Relaxed surfaces of ScHfGe4 (Amm2)

Miller indices refer to the conventional cell with roughly a = 3.8 Å, b = 3.8 Å, c = 15.1 Å. A slab's termination, or an adsorbate's site, needn't be the most stable one. Unless it was free, the lattice is the bulk crystal's, which may come from another functional.

A (100) slab with Ge8Hf beyond the crystal's formula (16 Ge, 3 Hf and 2 Sc atoms), relaxed in r2SCAN:
21
Lattice="3.8136 0 0 1.9068 7.5753 0 0 0 26.2564" pbc="T T F"
Ge 1.908 2.93 7.159
Ge 3.814 4.727 7.158
Ge 1.906 7.352 7.814
Ge 1.906 1.075 9.007
Ge 1.907 5.255 9.292
Hf 3.813 3.205 9.557
Sc 3.813 0.062 11.189
Ge 3.814 5.466 11.224
Ge 1.907 2.43 11.329
Ge 1.906 0.676 13.128
Hf 3.813 3.295 13.128
Ge 1.906 5.451 13.128
Ge 1.907 2.43 14.927
Ge 3.814 5.466 15.033
Sc 3.813 0.062 15.068
Hf 3.813 3.205 16.699
Ge 1.907 5.255 16.964
Ge 1.906 1.075 17.25
Ge 1.906 7.352 18.443
Ge 1.908 2.93 19.098
Ge 3.814 4.727 19.099

A (100) slab with Ge2Sc beyond the crystal's formula (14 Ge, 3 Hf and 4 Sc atoms), relaxed in r2SCAN:
21
Lattice="3.8136 0 0 1.9068 7.5753 0 0 0 26.2564" pbc="T T F"
Ge 1.906 2.177 7.352
Sc 3.813 0.078 7.536
Ge 3.812 5.373 7.537
Hf 3.814 3.167 9.282
Ge 1.906 5.373 9.26
Ge 1.907 0.794 9.391
Ge 1.908 2.535 11.226
Ge 3.815 5.392 11.248
Sc 3.814 0.045 11.275
Ge 1.907 0.822 13.128
Hf 3.814 3.222 13.128
Ge 1.906 5.393 13.128
Sc 3.814 0.045 14.981
Ge 1.908 2.535 15.03
Ge 3.815 5.392 15.008
Ge 1.907 0.794 16.865
Hf 3.814 3.167 16.974
Ge 1.906 5.373 16.997
Sc 3.813 0.078 18.721
Ge 3.812 5.373 18.719
Ge 1.906 2.177 18.905

A (100) slab with Ge8Sc beyond the crystal's formula (16 Ge, 2 Hf and 3 Sc atoms), relaxed in r2SCAN:
21
Lattice="3.8136 0 0 1.9068 7.5753 0 0 0 26.2564" pbc="T T F"
Ge 1.907 5.64 7.052
Ge 3.814 7.288 7.416
Ge 3.814 3.324 7.934
Ge 1.907 2.36 9.286
Ge 3.814 5.481 9.322
Sc 3.814 0.12 9.473
Hf 3.814 3.296 11.247
Ge 1.907 5.457 11.222
Ge 1.907 0.893 11.3
Sc 3.814 0.09 13.128
Ge 1.907 2.652 13.128
Ge 3.814 5.48 13.128
Ge 1.907 0.893 14.956
Hf 3.814 3.296 15.009
Ge 1.907 5.457 15.035
Sc 3.814 0.12 16.783
Ge 3.814 5.481 16.934
Ge 1.907 2.36 16.97
Ge 3.814 3.324 18.322
Ge 3.814 7.288 18.84
Ge 1.907 5.64 19.204

A (100) slab with Ge6Sc2 beyond the crystal's formula (30 Ge, 6 Hf and 8 Sc atoms), relaxed in r2SCAN:
44
Lattice="3.8136 0 0 0 15.1507 0 0 0 30.0086" pbc="T T F"
Ge 0 11.891 8.217
Ge 0 9.583 9.09
Ge 1.907 2.302 9.233
Ge 1.907 13.177 9.285
Sc 0 0.17 9.433
Ge 0 5.355 9.436
Sc 1.907 7.598 9.438
Hf 1.907 10.813 11.067
Hf 0 3.213 11.22
Ge 1.907 5.39 11.182
Ge 0 13.003 11.225
Ge 1.907 0.921 11.274
Ge 0 8.387 11.287
Sc 0 0.059 13.129
Ge 1.907 2.57 13.147
Ge 0 5.466 13.139
Ge 0 10.168 13.067
Ge 1.907 12.986 13.116
Sc 1.907 7.69 13.158
Ge 1.907 0.814 15.004
Hf 0 3.28 15.004
Ge 1.907 5.458 15.004
Ge 0 8.462 15.004
Hf 1.907 10.857 15.004
Ge 0 12.994 15.004
Sc 0 0.059 16.88
Ge 1.907 2.57 16.861
Ge 0 5.466 16.87
Sc 1.907 7.69 16.851
Ge 0 10.168 16.941
Ge 1.907 12.986 16.892
Ge 1.907 0.921 18.735
Ge 0 8.387 18.722
Hf 0 3.213 18.789
Ge 1.907 5.39 18.826
Ge 0 13.003 18.784
Hf 1.907 10.813 18.942
Sc 0 0.17 20.576
Ge 0 5.355 20.572
Sc 1.907 7.598 20.571
Ge 1.907 13.177 20.724
Ge 1.907 2.302 20.775
Ge 0 9.583 20.918
Ge 0 11.891 21.792

A (100) slab with Ge6Sc3 beyond the crystal's formula (14 Ge, 2 Hf and 5 Sc atoms), relaxed in r2SCAN:
21
Lattice="3.8136 0 0 1.9068 7.5753 0 0 0 26.2564" pbc="T T F"
Ge 1.907 1.096 7.302
Sc 3.814 3.131 7.479
Ge 1.908 5.344 7.549
Sc 3.814 0.043 9.244
Ge 3.814 5.34 9.259
Ge 1.908 2.414 9.385
Ge 1.905 0.692 11.227
Hf 3.813 3.149 11.263
Ge 1.906 5.343 11.263
Ge 1.907 2.405 13.128
Ge 3.814 5.328 13.128
Sc 1.906 7.55 13.128
Ge 1.905 0.692 15.029
Hf 3.813 3.149 14.993
Ge 1.906 5.343 14.993
Ge 1.908 2.414 16.871
Sc 3.814 0.043 17.012
Ge 3.814 5.34 16.997
Ge 1.908 5.344 18.707
Sc 3.814 3.131 18.777
Ge 1.907 1.096 18.954

A (100) slab with Ge2 beyond the crystal's formula (26 Ge, 6 Hf and 6 Sc atoms), relaxed in r2SCAN:
38
Lattice="3.8136 0 0 0 15.1507 0 0 0 26.2564" pbc="T T F"
Ge 1.907 3.312 7.33
Ge 0 5.22 7.418
Ge 0 9.654 7.371
Sc 1.907 7.6 7.574
Ge 1.907 1.086 9.09
Ge 1.907 5.336 9.324
Hf 1.907 10.578 9.345
Ge 0 12.818 9.341
Ge 0 8.318 9.437
Hf 0 3.207 9.575
Ge 1.907 12.923 11.095
Sc 0 15.141 11.067
Ge 0 10.118 11.247
Ge 1.907 2.289 11.31
Ge 0 5.347 11.309
Sc 1.907 7.569 11.31
Ge 1.907 0.531 13.128
Hf 0 3.149 13.128
Ge 1.907 5.342 13.128
Ge 0 8.378 13.128
Hf 1.907 10.767 13.128
Ge 0 12.903 13.128
Ge 1.907 2.289 14.946
Ge 0 5.347 14.948
Sc 1.907 7.569 14.946
Ge 0 10.118 15.01
Ge 1.907 12.923 15.162
Sc 0 15.141 15.19
Hf 0 3.207 16.681
Ge 0 8.318 16.819
Ge 1.907 5.336 16.933
Hf 1.907 10.578 16.911
Ge 0 12.818 16.915
Ge 1.907 1.086 17.167
Sc 1.907 7.6 18.683
Ge 0 5.22 18.838
Ge 1.907 3.312 18.927
Ge 0 9.654 18.885

A (100) slab with Ge4Hf2 beyond the crystal's formula (28 Ge, 8 Hf and 6 Sc atoms), relaxed in r2SCAN:
42
Lattice="7.6272 0 0 1.9068 7.5753 0 0 0 26.2564" pbc="T T F"
Ge 1.879 2.147 7.37
Ge 5.748 2.138 7.373
Sc 3.813 0.078 7.534
Ge 3.752 5.429 7.52
Ge 7.69 5.417 7.519
Hf 7.628 0.094 7.678
Hf 3.812 3.17 9.236
Ge 5.723 5.38 9.219
Hf 7.629 3.182 9.281
Ge 1.906 5.38 9.307
Ge 5.69 0.75 9.435
Ge 1.937 0.758 9.433
Ge 1.91 2.535 11.221
Ge 5.717 2.536 11.217
Ge 3.823 5.391 11.243
Sc 3.813 0.042 11.304
Sc 7.628 0.042 11.282
Ge 7.618 5.393 11.258
Ge 1.904 0.829 13.128
Ge 5.724 0.833 13.128
Hf 3.815 3.221 13.128
Hf 7.626 3.226 13.128
Ge 1.911 5.389 13.128
Ge 5.716 5.381 13.128
Sc 3.813 0.042 14.952
Sc 7.628 0.042 14.975
Ge 1.91 2.535 15.035
Ge 5.717 2.536 15.04
Ge 3.823 5.391 15.014
Ge 7.618 5.393 14.999
Ge 5.69 0.75 16.821
Ge 1.937 0.758 16.823
Ge 1.906 5.38 16.949
Hf 3.812 3.17 17.021
Hf 7.629 3.182 16.976
Ge 5.723 5.38 17.038
Hf 7.628 0.094 18.579
Sc 3.813 0.078 18.723
Ge 3.752 5.429 18.737
Ge 7.69 5.417 18.737
Ge 1.879 2.147 18.887
Ge 5.748 2.138 18.883

A (100) slab with Ge8Sc2 beyond the crystal's formula (24 Ge, 4 Hf and 6 Sc atoms), relaxed in r2SCAN:
34
Lattice="3.8136 0 0 0 15.1507 0 0 0 26.2564" pbc="T T F"
Ge 1.907 5.704 7.218
Ge 0 7.429 7.671
Ge 1.907 2.192 9.226
Ge 0 5.287 9.201
Ge 0 9.901 9.19
Sc 0 0.13 9.39
Ge 1.907 13.025 9.421
Sc 1.907 7.664 9.673
Ge 0 12.991 11.143
Hf 0 3.179 11.168
Ge 1.907 5.361 11.247
Hf 1.907 10.799 11.157
Ge 1.907 0.816 11.273
Ge 0 8.568 11.338
Sc 0 0.051 13.128
Ge 1.907 2.563 13.128
Ge 0 5.367 13.128
Sc 1.907 7.6 13.128
Ge 0 10.33 13.128
Ge 1.907 13.037 13.128
Ge 0 8.568 14.918
Ge 1.907 0.816 14.984
Ge 1.907 5.361 15.01
Hf 0 3.179 15.088
Hf 1.907 10.799 15.1
Ge 0 12.991 15.114
Sc 1.907 7.664 16.584
Ge 1.907 13.025 16.835
Sc 0 0.13 16.866
Ge 1.907 2.192 17.031
Ge 0 5.287 17.055
Ge 0 9.901 17.067
Ge 0 7.429 18.585
Ge 1.907 5.704 19.038

A (100) slab with Ge6 beyond the crystal's formula (30 Ge, 6 Hf and 6 Sc atoms), relaxed in r2SCAN:
42
Lattice="3.8136 0 0 0 15.1507 0 0 0 26.2564" pbc="T T F"
Ge 1.907 3.503 7.204
Ge 0 9.723 7.331
Ge 0 5.33 7.37
Ge 1.907 12.605 7.375
Sc 1.907 7.592 7.568
Ge 0 14.765 7.689
Ge 1.907 1.034 9.048
Ge 1.907 5.353 9.316
Hf 1.907 10.655 9.349
Ge 0 12.805 9.301
Ge 0 8.369 9.394
Hf 0 3.212 9.494
Sc 0 0.024 11.119
Ge 1.907 12.99 11.219
Ge 1.907 2.35 11.275
Ge 0 5.335 11.277
Sc 1.907 7.578 11.286
Ge 0 10.069 11.273
Ge 1.907 0.613 13.128
Hf 0 3.154 13.128
Ge 1.907 5.334 13.128
Ge 0 8.341 13.128
Hf 1.907 10.847 13.128
Ge 0 13.005 13.128
Ge 1.907 2.35 14.982
Ge 0 5.335 14.979
Sc 1.907 7.578 14.97
Ge 0 10.069 14.983
Ge 1.907 12.99 15.038
Sc 0 0.024 15.138
Hf 0 3.212 16.762
Ge 1.907 5.353 16.941
Ge 0 8.369 16.862
Hf 1.907 10.655 16.907
Ge 0 12.805 16.955
Ge 1.907 1.034 17.208
Ge 0 14.765 18.567
Sc 1.907 7.592 18.688
Ge 0 5.33 18.886
Ge 0 9.723 18.926
Ge 1.907 12.605 18.881
Ge 1.907 3.503 19.053

A (100) slab (24 Ge, 6 Hf and 6 Sc atoms), relaxed in r2SCAN:
36
Lattice="3.8136 0 0 0 15.1507 0 0 0 26.2564" pbc="T T F"
Ge 1.907 1.181 7.348
Ge 1.907 5.332 7.535
Hf 0 3.16 7.684
Sc 0 0.033 9.223
Ge 0 9.783 9.194
Ge 0 5.424 9.298
Sc 1.907 7.613 9.341
Ge 1.907 12.853 9.419
Ge 1.907 2.44 9.494
Ge 1.907 0.607 11.212
Ge 0 8.439 11.244
Hf 1.907 10.712 11.189
Ge 0 12.921 11.153
Hf 0 3.188 11.3
Ge 1.907 5.395 11.27
Ge 1.907 2.35 13.128
Ge 0 5.38 13.128
Sc 1.907 7.594 13.128
Ge 0 10.148 13.128
Ge 1.907 12.94 13.128
Sc 0 15.136 13.128
Ge 1.907 0.607 15.045
Hf 0 3.188 14.957
Ge 1.907 5.395 14.986
Ge 0 8.439 15.013
Hf 1.907 10.712 15.068
Ge 0 12.921 15.104
Ge 1.907 2.44 16.762
Ge 1.907 12.853 16.837
Sc 1.907 7.613 16.915
Sc 0 0.033 17.033
Ge 0 5.424 16.958
Ge 0 9.783 17.062
Hf 0 3.16 18.572
Ge 1.907 5.332 18.721
Ge 1.907 1.181 18.908
